Relaxed structures: LuAgO

In LuAgO, every Lu atom was replaced by Sc, Ce, Pr or Gd. Each began in the structure of LuAgO, and the atoms and the lattice relaxed within its symmetry.

LuAgO (P4/nmm), relaxed in PBEsol (our DFT code):
{"group": "P4/nmm", "origin": 2, "cell": {"a": 3.749, "c": 7.219}, "sites": [["Ag", "2c", 0.25, 0.25, 0.4373], ["Lu", "2c", 0.25, 0.25, 0.8508], ["O", "2a", 0.25, 0.75, 0]]}

LuAgO (P4/nmm), relaxed in SOGGA (VASP):
{"group": "P4/nmm", "origin": 2, "cell": {"a": 3.741, "c": 7.212}, "sites": [["Ag", "2c", 0.25, 0.25, 0.4366], ["Lu", "2c", 0.25, 0.25, 0.8496], ["O", "2a", 0.25, 0.75, 0]]}

LuAgO (P4/nmm), relaxed in HISS (our DFT code):
{"group": "P4/nmm", "origin": 2, "cell": {"a": 3.797, "c": 7.45}, "sites": [["Ag", "2c", 0.25, 0.25, 0.4404], ["Lu", "2c", 0.25, 0.25, 0.8571], ["O", "2a", 0.25, 0.75, 0]]}

LuAgO (P4/nmm), relaxed in AM05 (SIESTA):
{"group": "P4/nmm", "origin": 2, "cell": {"a": 3.746, "c": 7.245}, "sites": [["Ag", "2c", 0.25, 0.25, 0.4327], ["Lu", "2c", 0.25, 0.25, 0.8493], ["O", "2a", 0.25, 0.75, 0]]}

ScAgO (P4/nmm), unstable to distortion according to a learned potential, relaxed in r2SCAN (our DFT code):
{"group": "P4/nmm", "origin": 2, "cell": {"a": 3.655, "c": 7.069}, "sites": [["Ag", "2c", 0.25, 0.25, 0.4314], ["O", "2a", 0.25, 0.75, 0], ["Sc", "2c", 0.25, 0.25, 0.8625]]}

ScAgO (P4/nmm), unstable to distortion according to a learned potential, relaxed in HSE06 (our DFT code):
{"group": "P4/nmm", "origin": 2, "cell": {"a": 3.666, "c": 7.132}, "sites": [["Ag", "2c", 0.25, 0.25, 0.4317], ["O", "2a", 0.25, 0.75, 0], ["Sc", "2c", 0.25, 0.25, 0.8654]]}

ScAgO (P4/nmm), unstable to distortion according to a learned potential, relaxed in AM05 (SIESTA):
{"group": "P4/nmm", "origin": 2, "cell": {"a": 3.628, "c": 7.01}, "sites": [["Ag", "2c", 0.25, 0.25, 0.4257], ["O", "2a", 0.25, 0.75, 0], ["Sc", "2c", 0.25, 0.25, 0.8601]]}

CeAgO (P4/nmm), spin-polarized, relaxed in r2SCAN (our DFT code):
{"group": "P4/nmm", "origin": 2, "cell": {"a": 3.968, "c": 7.609}, "sites": [["Ag", "2c", 0.25, 0.25, 0.4286], ["Ce", "2c", 0.25, 0.25, 0.841], ["O", "2a", 0.25, 0.75, 0]]}

CeAgO (P4/nmm), spin-polarized, relaxed in HSE06 (our DFT code):
{"group": "P4/nmm", "origin": 2, "cell": {"a": 4.004, "c": 7.833}, "sites": [["Ag", "2c", 0.25, 0.25, 0.4352], ["Ce", "2c", 0.25, 0.25, 0.8474], ["O", "2a", 0.25, 0.75, 0]]}

PrAgO (P4/nmm), spin-polarized, relaxed in r2SCAN (our DFT code):
{"group": "P4/nmm", "origin": 2, "cell": {"a": 3.989, "c": 7.623}, "sites": [["Ag", "2c", 0.25, 0.25, 0.4377], ["O", "2a", 0.25, 0.75, 0], ["Pr", "2c", 0.25, 0.25, 0.8463]]}

PrAgO (P4/nmm), spin-polarized, relaxed in HSE06 (our DFT code):
{"group": "P4/nmm", "origin": 2, "cell": {"a": 3.984, "c": 7.795}, "sites": [["Ag", "2c", 0.25, 0.25, 0.4373], ["O", "2a", 0.25, 0.75, 0], ["Pr", "2c", 0.25, 0.25, 0.8491]]}

GdAgO (P4/nmm), spin-polarized, relaxed in SOGGA (VASP):
{"group": "P4/nmm", "origin": 2, "cell": {"a": 3.829, "c": 7.435}, "sites": [["Ag", "2c", 0.25, 0.25, 0.4376], ["Gd", "2c", 0.25, 0.25, 0.8456], ["O", "2a", 0.25, 0.75, 0]]}

GdAgO (P4/nmm), spin-polarized, relaxed in r2SCAN (our DFT code):
{"group": "P4/nmm", "origin": 2, "cell": {"a": 3.877, "c": 7.557}, "sites": [["Ag", "2c", 0.25, 0.25, 0.4371], ["Gd", "2c", 0.25, 0.25, 0.8479], ["O", "2a", 0.25, 0.75, 0]]}

GdAgO (P4/nmm), spin-polarized, relaxed in HISS (our DFT code):
{"group": "P4/nmm", "origin": 2, "cell": {"a": 3.892, "c": 7.689}, "sites": [["Ag", "2c", 0.25, 0.25, 0.4414], ["Gd", "2c", 0.25, 0.25, 0.8524], ["O", "2a", 0.25, 0.75, 0]]}

GdAgO (P4/nmm), spin-polarized, relaxed in HSE06 (our DFT code):
{"group": "P4/nmm", "origin": 2, "cell": {"a": 3.894, "c": 7.665}, "sites": [["Ag", "2c", 0.25, 0.25, 0.4398], ["Gd", "2c", 0.25, 0.25, 0.8515], ["O", "2a", 0.25, 0.75, 0]]}

ScAgO (P4/nmm), held on the lattice of LuAgO, relaxed in PBEsol (our DFT code):
{"group": "P4/nmm", "origin": 2, "cell": {"a": 3.749, "c": 7.219}, "sites": [["Ag", "2c", 0.25, 0.25, 0.4444], ["O", "2a", 0.25, 0.75, 0], ["Sc", "2c", 0.25, 0.25, 0.8709]]}

ScAgO (P4/nmm), held on the lattice of LuAgO, relaxed in r2SCAN (our DFT code):
{"group": "P4/nmm", "origin": 2, "cell": {"a": 3.772, "c": 7.314}, "sites": [["Ag", "2c", 0.25, 0.25, 0.4443], ["O", "2a", 0.25, 0.75, 0], ["Sc", "2c", 0.25, 0.25, 0.8724]]}

ScAgO (P4/nmm), held on the lattice of LuAgO, relaxed in HSE06 (our DFT code):
{"group": "P4/nmm", "origin": 2, "cell": {"a": 3.801, "c": 7.423}, "sites": [["Ag", "2c", 0.25, 0.25, 0.4451], ["O", "2a", 0.25, 0.75, 0], ["Sc", "2c", 0.25, 0.25, 0.8768]]}
